Relaxed structures from a DFT study of interstitial Fe at the perfect 60° dislocation in Si (Fd-3m)

They can include metastable forms and reference structures, such as a clean host or a free molecule. Learned potentials proposed many of the starting structures, and made any amorphous part.

The defect in the dipole's cell (FeSi576, charge +1, net moment 2.4 μB), relaxed in r2SCAN:
577
Lattice="18.2425 -18.9558 -1.0481 21.6862 18.9558 0.6063 0 0 15.3992" pbc="T T T"
Si 23.821 -0.398 -0.187
Si 25.957 0.448 -0.189
Si 17.625 -2.76 -0.065
Si 19.82 -16.2 0.007
Si 22.106 -15.4 0.02
Si 20.043 -6.723 0.049
Si 22.252 -5.926 0.05
Si 15.474 -3.596 0.002
Si 22.095 -3.566 -0.036
Si 24.29 -2.732 -0.013
Si 15.479 -15.432 0.061
Si 15.635 -13.081 0.132
Si 22.273 -13.031 0.069
Si 17.841 -12.25 0.085
Si 24.548 -12.268 0.11
Si 17.889 -9.891 0.104
Si 24.59 -9.872 0.106
Si 20.1 -9.086 0.08
Si 13.498 -6.833 0.142
Si 26.84 -6.67 0.125
Si 15.64 -5.949 0.083
Fe 26.761 -4.267 0.075
Si 29.083 -3.3 0.141
Si 11.299 -3.175 0.139
Si 13.539 -9.151 0.171
Si 26.854 -9.092 0.163
Si 29.106 -5.75 0.193
Si 11.34 -9.882 0.341
Si 31.556 -2.63 0.349
Si 10.893 -0.927 0.328
Si 32.235 -0.323 0.444
Si 9.129 -6.14 0.479
Si 38.795 -0.425 0.51
Si 34.507 0.401 0.513
Si 6.914 -6.784 0.604
Si 9.145 -3.855 0.589
Si 34.947 2.734 0.725
Si 4.994 -2.744 0.755
Si 30.791 3.839 0.891
Si 33.023 6.768 0.876
Si 5.436 -0.408 0.967
Si 7.71 0.313 1.036
Si 1.144 0.413 0.971
Si 30.808 6.124 1.001
Si 29.043 0.906 1.149
Si 8.4 2.623 1.132
Si 28.597 9.867 1.139
Si 28.638 3.155 1.338
Si 10.842 3.291 1.341
Si 10.842 5.745 1.295
Si 26.438 6.817 1.337
Si 13.087 9.063 1.315
Si 26.398 9.135 1.308
Si 24.303 13.069 1.348
Si 17.677 5.912 1.433
Si 24.295 5.936 1.397
Si 13.094 6.636 1.359
Si 19.889 6.709 1.432
Si 19.837 9.073 1.401
Si 15.344 9.861 1.374
Si 22.048 9.877 1.376
Si 22.097 12.238 1.395
Si 15.389 12.256 1.371
Si 17.664 13.02 1.412
Si 24.461 15.42 1.419
Si 15.623 2.726 1.495
Si 22.309 2.748 1.542
Si 17.832 3.546 1.515
Si 24.46 3.583 1.477
Si 17.833 15.388 1.461
Si 20.119 16.188 1.473
Si 13.975 -0.455 1.672
Si 20.537 -0.412 1.725
Si 16.115 0.39 1.661
Si 22.714 0.405 1.73
Si 27.176 -0.298 1.75
Si 18.754 -15.399 1.943
Si 18.751 -3.567 1.878
Si 14.375 -2.805 1.922
Si 20.936 -2.76 1.866
Si 16.518 -16.238 1.966
Si 18.928 -13.038 2
Si 21.167 -12.236 1.995
Si 21.22 -9.868 2.004
Si 16.794 -9.098 2.034
Si 23.458 -9.076 2.022
Si 16.735 -6.744 2.009
Si 23.418 -6.695 1.98
Si 18.92 -5.928 1.966
Si 25.655 -5.89 2.035
Si 12.362 -3.906 2.045
Si 25.524 -3.492 1.954
Si 27.787 -2.605 2.004
Si 14.573 -12.263 2.064
Si 14.61 -9.926 2.093
Si 27.979 -9.922 2.115
Si 30.224 -6.618 2.142
Si 12.435 -6.188 2.119
Si 32.517 -5.883 2.244
Si 10.236 -9.163 2.303
Si 32.644 -3.497 2.283
Si 34.99 -2.764 2.346
Si 31.166 0.706 2.264
Si 10.23 -6.863 2.366
Si 35.5 -0.432 2.435
Si 8.128 -2.948 2.547
Si 37.769 0.379 2.453
Si 5.866 -5.962 2.551
Si 5.942 -3.636 2.65
Si 33.951 3.612 2.666
Si 10.847 -0.894 2.773
Si 31.747 2.931 2.759
Si 34.053 5.942 2.773
Si 2.19 -0.396 2.897
Si 4.478 0.407 2.935
Si 8.569 -0.666 2.957
Si 4.952 2.745 2.993
Si 29.716 6.827 2.975
Si 29.697 9.129 3.036
Si 7.299 3.467 3.058
Si 7.419 5.859 3.092
Si 27.55 6.046 3.244
Si 9.709 6.598 3.197
Si 11.965 9.904 3.222
Si 25.309 9.936 3.226
Si 12.149 2.626 3.321
Si 14.286 5.878 3.305
Si 16.521 6.691 3.345
Si 23.191 6.727 3.32
Si 16.482 9.071 3.308
Si 23.137 9.082 3.295
Si 18.721 9.859 3.325
Si 18.773 12.228 3.334
Si 25.346 12.262 3.26
Si 21.014 13.029 3.33
Si 25.559 2.794 3.42
Si 14.397 3.495 3.384
Si 21.177 3.557 3.448
Si 27.648 3.72 3.37
Si 21.007 5.916 3.364
Si 21.192 15.39 3.389
Si 23.435 16.221 3.371
Si 12.691 0.308 3.501
Si 18.993 2.748 3.462
Si 17.221 -0.422 3.629
Si 19.386 0.4 3.622
Si 23.925 -0.385 3.677
Si 26.095 0.486 3.682
Si 15.485 -3.601 3.848
Si 22.104 -3.556 3.811
Si 17.633 -2.765 3.793
Si 24.318 -2.734 3.85
Si 19.82 -16.196 3.858
Si 15.461 -15.434 3.897
Si 22.102 -15.393 3.869
Si 22.272 -13.027 3.918
Si 17.839 -12.252 3.933
Si 20.101 -9.085 3.928
Si 20.05 -6.719 3.894
Si 15.64 -5.956 3.939
Si 22.264 -5.923 3.895
Si 11.221 -2.995 3.853
Si 15.628 -13.079 3.97
Si 24.545 -12.264 3.957
Si 17.888 -9.891 3.952
Si 24.594 -9.871 3.955
Si 26.851 -9.075 4.017
Si 13.511 -6.873 4.047
Si 26.85 -6.652 3.972
Si 29.094 -5.768 4.04
Si 29.083 -3.326 3.977
Si 13.543 -9.183 4.051
Si 11.337 -9.906 4.196
Si 31.506 -2.645 4.188
Si 32.057 -0.308 4.205
Si 9.138 -6.095 4.317
Si 34.401 0.406 4.323
Si 6.924 -6.757 4.446
Si 9.137 -3.797 4.413
Si 38.806 -0.43 4.365
Si 5.018 -2.745 4.622
Si 34.919 2.731 4.558
Si 33.013 6.741 4.734
Si 1.133 0.418 4.816
Si 30.8 3.781 4.766
Si 5.536 -0.42 4.857
Si 30.799 6.079 4.863
Si 7.88 0.292 4.974
Si 8.433 2.628 4.992
Si 28.6 9.891 4.983
Si 10.848 5.749 5.15
Si 26.426 6.857 5.132
Si 26.394 9.168 5.129
Si 10.857 3.299 5.199
Si 24.297 5.942 5.241
Si 13.099 6.637 5.211
Si 13.09 9.061 5.166
Si 15.346 9.859 5.226
Si 22.049 9.877 5.227
Si 22.099 12.239 5.247
Si 15.393 12.252 5.223
Si 24.309 13.065 5.209
Si 15.611 2.726 5.342
Si 28.716 2.979 5.326
Si 24.452 3.586 5.331
Si 17.673 5.908 5.284
Si 19.887 6.706 5.284
Si 19.837 9.072 5.252
Si 17.667 13.015 5.262
Si 17.838 15.381 5.312
Si 24.476 15.42 5.282
Si 20.12 16.184 5.323
Si 22.303 2.753 5.386
Si 17.828 3.54 5.366
Si 13.843 -0.5 5.495
Si 16.011 0.378 5.496
Si 22.716 0.409 5.549
Si 20.551 -0.413 5.556
Si 18.76 -3.571 5.73
Si 20.944 -2.76 5.718
Si 27.248 -0.324 5.677
Si 16.503 -16.234 5.809
Si 18.746 -15.403 5.792
Si 21.164 -12.241 5.846
Si 23.418 -6.705 5.835
Si 18.931 -5.93 5.816
Si 12.29 -3.738 5.808
Si 25.548 -3.514 5.796
Si 14.377 -2.809 5.76
Si 18.923 -13.042 5.85
Si 14.591 -12.276 5.92
Si 21.217 -9.872 5.855
Si 16.8 -9.096 5.884
Si 23.456 -9.085 5.872
Si 16.746 -6.741 5.859
Si 12.386 -6.062 5.935
Si 25.655 -5.895 5.874
Si 27.793 -2.642 5.856
Si 14.628 -9.95 5.953
Si 27.977 -9.918 5.961
Si 30.233 -6.617 5.989
Si 10.239 -9.145 6.143
Si 32.521 -5.873 6.089
Si 32.641 -3.482 6.121
Si 10.221 -6.843 6.205
Si 34.987 -2.758 6.187
Si 35.46 -0.421 6.245
Si 31.369 0.65 6.222
Si 37.748 0.383 6.283
Si 5.883 -5.957 6.407
Si 8.188 -2.948 6.421
Si 29.091 0.879 6.406
Si 5.985 -3.627 6.514
Si 33.996 3.621 6.529
Si 31.809 2.933 6.632
Si 34.071 5.947 6.629
Si 2.17 -0.392 6.728
Si 4.439 0.419 6.745
Si 4.951 2.75 6.835
Si 29.707 6.847 6.814
Si 8.77 -0.723 6.915
Si 7.298 3.482 6.899
Si 7.419 5.869 6.937
Si 29.7 9.147 6.877
Si 9.709 6.605 7.046
Si 27.575 3.89 7.134
Si 27.502 6.173 7.06
Si 23.142 9.084 7.146
Si 11.965 9.905 7.072
Si 25.327 9.911 7.086
Si 25.363 12.248 7.115
Si 12.152 2.595 7.18
Si 14.393 3.485 7.237
Si 14.283 5.87 7.158
Si 21.015 5.915 7.214
Si 16.517 6.686 7.196
Si 23.2 6.73 7.17
Si 16.481 9.066 7.159
Si 18.719 9.856 7.176
Si 18.771 12.224 7.185
Si 21.01 13.026 7.18
Si 21.185 15.387 7.238
Si 23.421 16.225 7.214
Si 18.996 2.747 7.311
Si 25.562 2.789 7.258
Si 21.182 3.555 7.3
Si 17.22 -0.417 7.444
Si 12.753 0.282 7.423
Si 23.823 -0.403 7.515
Si 19.398 0.4 7.452
Si 25.964 0.439 7.507
Si 17.627 -2.76 7.635
Si 19.82 -16.2 7.707
Si 22.106 -15.401 7.72
Si 20.049 -6.722 7.748
Si 22.262 -5.926 7.747
Si 15.476 -3.596 7.702
Si 22.107 -3.561 7.664
Si 24.316 -2.74 7.682
Si 15.477 -15.434 7.761
Si 15.634 -13.083 7.832
Si 22.273 -13.033 7.769
Si 17.84 -12.251 7.785
Si 24.547 -12.269 7.81
Si 17.889 -9.891 7.804
Si 24.595 -9.875 7.807
Si 20.101 -9.086 7.779
Si 13.498 -6.833 7.842
Si 26.845 -6.652 7.822
Si 15.641 -5.949 7.782
Si 29.1 -3.305 7.841
Si 11.298 -3.175 7.839
Si 13.539 -9.151 7.871
Si 26.852 -9.076 7.866
Si 29.098 -5.759 7.888
Si 11.34 -9.882 8.04
Si 31.541 -2.638 8.048
Si 10.893 -0.927 8.028
Si 32.228 -0.328 8.143
Si 9.128 -6.14 8.179
Si 38.794 -0.425 8.209
Si 34.502 0.394 8.213
Si 6.913 -6.784 8.304
Si 9.144 -3.855 8.288
Si 34.944 2.73 8.425
Si 4.994 -2.744 8.455
Si 30.792 3.839 8.591
Si 33.023 6.768 8.576
Si 5.436 -0.408 8.667
Si 7.71 0.313 8.736
Si 1.144 0.412 8.671
Si 30.808 6.124 8.7
Si 8.4 2.623 8.832
Si 28.597 9.867 8.839
Si 29.045 0.911 8.851
Si 28.638 3.159 9.04
Si 10.842 3.291 9.04
Si 10.842 5.744 8.995
Si 26.438 6.818 9.037
Si 13.089 9.059 9.015
Si 26.398 9.136 9.008
Si 24.303 13.069 9.048
Si 17.677 5.912 9.132
Si 24.296 5.935 9.097
Si 13.095 6.634 9.06
Si 19.889 6.709 9.131
Si 19.837 9.073 9.1
Si 15.345 9.86 9.073
Si 22.048 9.878 9.075
Si 22.097 12.238 9.095
Si 15.392 12.255 9.071
Si 17.666 13.019 9.111
Si 24.461 15.42 9.119
Si 15.623 2.726 9.194
Si 22.309 2.748 9.241
Si 17.832 3.546 9.215
Si 24.462 3.581 9.176
Si 17.833 15.388 9.161
Si 20.118 16.187 9.173
Si 13.976 -0.455 9.371
Si 20.538 -0.412 9.425
Si 16.115 0.389 9.361
Si 22.715 0.406 9.43
Si 27.185 -0.297 9.458
Si 18.754 -15.4 9.642
Si 18.756 -3.567 9.577
Si 25.552 -3.502 9.638
Si 14.375 -2.805 9.621
Si 20.942 -2.759 9.566
Si 16.517 -16.238 9.666
Si 18.928 -13.039 9.7
Si 21.167 -12.237 9.694
Si 21.219 -9.869 9.704
Si 16.795 -9.098 9.733
Si 23.458 -9.08 9.721
Si 16.737 -6.744 9.708
Si 23.422 -6.7 9.685
Si 18.922 -5.928 9.664
Si 25.658 -5.886 9.724
Si 12.362 -3.906 9.744
Si 27.791 -2.609 9.706
Si 14.574 -12.263 9.764
Si 14.61 -9.926 9.793
Si 27.975 -9.92 9.811
Si 30.231 -6.621 9.836
Si 12.435 -6.188 9.819
Si 32.521 -5.882 9.944
Si 10.236 -9.163 10.003
Si 32.64 -3.496 9.982
Si 34.987 -2.764 10.046
Si 31.168 0.707 9.965
Si 10.229 -6.863 10.065
Si 35.499 -0.432 10.135
Si 8.127 -2.948 10.247
Si 37.768 0.379 10.152
Si 5.866 -5.962 10.251
Si 5.941 -3.636 10.35
Si 33.952 3.612 10.366
Si 10.847 -0.894 10.473
Si 31.748 2.932 10.459
Si 34.054 5.942 10.473
Si 2.19 -0.397 10.597
Si 4.478 0.407 10.634
Si 8.569 -0.666 10.657
Si 4.952 2.744 10.693
Si 29.715 6.827 10.674
Si 29.697 9.129 10.736
Si 7.299 3.467 10.758
Si 7.42 5.859 10.792
Si 27.549 6.047 10.944
Si 9.709 6.6 10.897
Si 11.964 9.901 10.921
Si 25.309 9.936 10.926
Si 12.15 2.626 11.02
Si 14.286 5.877 11.005
Si 16.521 6.691 11.044
Si 23.191 6.727 11.019
Si 16.483 9.071 11.008
Si 23.137 9.082 10.995
Si 18.722 9.858 11.025
Si 18.774 12.227 11.035
Si 25.345 12.262 10.96
Si 21.014 13.028 11.03
Si 25.558 2.793 11.12
Si 14.397 3.495 11.084
Si 21.177 3.558 11.146
Si 27.646 3.722 11.071
Si 21.006 5.917 11.063
Si 21.192 15.39 11.088
Si 23.435 16.221 11.071
Si 12.691 0.308 11.2
Si 18.993 2.748 11.161
Si 17.221 -0.422 11.328
Si 19.386 0.4 11.322
Si 23.923 -0.386 11.378
Si 26.093 0.484 11.387
Si 15.485 -3.601 11.547
Si 22.107 -3.555 11.515
Si 17.633 -2.765 11.491
Si 24.323 -2.735 11.522
Si 19.82 -16.196 11.558
Si 15.461 -15.434 11.597
Si 22.103 -15.393 11.569
Si 22.271 -13.027 11.618
Si 17.838 -12.252 11.633
Si 20.1 -9.085 11.627
Si 20.049 -6.719 11.594
Si 15.639 -5.956 11.637
Si 22.263 -5.922 11.596
Si 11.221 -2.995 11.552
Si 15.628 -13.079 11.67
Si 24.545 -12.263 11.657
Si 17.888 -9.891 11.652
Si 24.593 -9.87 11.655
Si 26.849 -9.071 11.714
Si 13.511 -6.873 11.746
Si 26.845 -6.645 11.673
Si 29.092 -5.764 11.731
Si 29.08 -3.321 11.692
Si 13.542 -9.183 11.75
Si 11.336 -9.907 11.896
Si 31.504 -2.644 11.889
Si 32.057 -0.308 11.906
Si 9.137 -6.095 12.016
Si 34.401 0.406 12.023
Si 6.924 -6.757 12.145
Si 9.137 -3.797 12.113
Si 38.806 -0.431 12.064
Si 5.018 -2.745 12.321
Si 34.919 2.731 12.258
Si 33.012 6.74 12.434
Si 1.133 0.418 12.515
Si 30.797 3.779 12.466
Si 5.536 -0.42 12.557
Si 30.798 6.078 12.562
Si 7.88 0.292 12.674
Si 8.433 2.628 12.692
Si 28.6 9.891 12.683
Si 10.848 5.748 12.849
Si 26.425 6.857 12.832
Si 26.394 9.168 12.829
Si 10.858 3.299 12.899
Si 24.296 5.943 12.94
Si 13.099 6.637 12.911
Si 13.09 9.062 12.866
Si 15.346 9.859 12.924
Si 22.049 9.877 12.927
Si 22.099 12.239 12.947
Si 15.392 12.251 12.924
Si 24.309 13.065 12.909
Si 15.611 2.726 13.042
Si 28.714 2.974 13.024
Si 24.449 3.589 13.029
Si 17.674 5.908 12.984
Si 19.887 6.706 12.984
Si 19.837 9.072 12.952
Si 17.666 13.015 12.962
Si 17.838 15.381 13.011
Si 24.476 15.42 12.982
Si 20.119 16.184 13.022
Si 22.301 2.754 13.084
Si 17.828 3.541 13.065
Si 13.843 -0.5 13.194
Si 16.011 0.378 13.196
Si 22.714 0.412 13.247
Si 20.55 -0.413 13.257
Si 18.756 -3.57 13.429
Si 20.94 -2.761 13.417
Si 27.232 -0.33 13.388
Si 16.503 -16.234 13.509
Si 18.747 -15.403 13.491
Si 18.924 -13.041 13.55
Si 21.164 -12.24 13.545
Si 23.408 -6.699 13.541
Si 18.928 -5.929 13.514
Si 12.29 -3.738 13.507
Si 25.517 -3.51 13.491
Si 14.377 -2.809 13.458
Si 14.591 -12.277 13.619
Si 21.216 -9.871 13.554
Si 16.8 -9.096 13.584
Si 23.454 -9.08 13.57
Si 16.744 -6.741 13.559
Si 12.387 -6.063 13.634
Si 25.642 -5.895 13.571
Si 27.794 -2.641 13.575
Si 14.628 -9.95 13.653
Si 27.98 -9.918 13.652
Si 30.222 -6.61 13.684
Si 10.239 -9.145 13.843
Si 32.515 -5.873 13.789
Si 32.641 -3.483 13.82
Si 10.221 -6.843 13.904
Si 34.987 -2.758 13.887
Si 35.461 -0.42 13.945
Si 31.365 0.649 13.923
Si 37.749 0.383 13.983
Si 5.883 -5.957 14.106
Si 8.189 -2.948 14.12
Si 29.086 0.87 14.102
Si 5.985 -3.627 14.214
Si 33.994 3.62 14.229
Si 31.808 2.931 14.332
Si 34.07 5.946 14.328
Si 2.17 -0.392 14.427
Si 4.439 0.419 14.445
Si 4.951 2.75 14.534
Si 29.707 6.847 14.514
Si 8.77 -0.723 14.614
Si 7.298 3.482 14.599
Si 7.418 5.869 14.636
Si 29.7 9.147 14.576
Si 9.709 6.604 14.744
Si 27.575 3.889 14.833
Si 27.502 6.171 14.759
Si 23.142 9.084 14.846
Si 11.965 9.91 14.769
Si 25.327 9.911 14.786
Si 25.363 12.249 14.815
Si 12.152 2.595 14.879
Si 14.393 3.485 14.937
Si 14.283 5.87 14.858
Si 21.014 5.915 14.914
Si 16.517 6.687 14.895
Si 23.2 6.73 14.87
Si 16.48 9.067 14.858
Si 18.718 9.856 14.875
Si 18.77 12.224 14.886
Si 21.009 13.026 14.88
Si 21.185 15.387 14.937
Si 23.421 16.225 14.913
Si 18.996 2.748 15.011
Si 25.558 2.795 14.956
Si 21.181 3.555 15
Si 17.219 -0.417 15.144
Si 12.754 0.282 15.123
Si 19.397 0.4 15.152
